Computed properties of Zr3HfAl2C2 (P-3m1)

This crystal was built from Zr3NbAl2C2 (P3m1; itself a constructed crystal) by rearranging the Zr and Nb atoms into a pattern of space group P-3m1, then replacing Nb by Hf.

The geometry is from PBEsol (VASP, 520 eV cutoff) under symmetry constraints. Single-point runs followed with r2SCAN (GPAW). Values from the machine-learned potential SevenNet-l3i5 follow a separate relaxation.

Computing times, on virtual CPUs of a shared AMD EPYC server
Method | k-points | One run
PBEsol (VASP) | 12×12×1 | not given
r2SCAN (GPAW) | 12×12×1 | 30 min on 8 CPUs
SevenNet-l3i5 | n/a | 1 s on 1 CPU
One run is the wall time to compute the 16-atom cell from scratch, at fixed geometry with those k-points, plus any analysis of its bands, orbitals and charges, which differs between methods.

The formation energy's elemental references include diamond-cubic C. The density of states is a broadened average over interpolated bands, and can be 20% or more from the value at the Fermi level itself.

The crystal is trigonal (P-3m1). Its primitive cell in fractional coordinates:
a, b, c = 3.278, 3.278, 28.948 Å; α, β, γ = 90°, 90°, 120°
C 0.6667 0.3333 0.2106
C 0.6667 0.3333 0.7106
C 0.6667 0.3333 0.462
C 0.6667 0.3333 0.9593
Al 0 0 0.3363
Al 0 0 0.8338
Al 0.3333 0.6667 0.085
Al 0.3333 0.6667 0.5875
Zr 0 0 0.0027
Zr 0 0 0.5055
Zr 0 0 0.1672
Zr 0.3333 0.6667 0.2541
Zr 0.3333 0.6667 0.4186
Zr 0.3333 0.6667 0.9158
Hf 0 0 0.6682
Hf 0.3333 0.6667 0.7531

Formation energy (eV/atom): PBEsol gives −0.721, SevenNet-l3i5 gives −0.700
Volume per atom (Å³): PBEsol gives 16.83, SevenNet-l3i5 gives 17.37
Bulk modulus (GPa): SevenNet-l3i5 gives 124
Density of states within 0.4 eV of E_F (states/eV per atom): PBEsol gives 0.42, r2SCAN gives 0.34

It has no band gap in PBEsol.

At 0 K, SevenNet-l3i5 finds no imaginary vibration in a supercell of 64 atoms.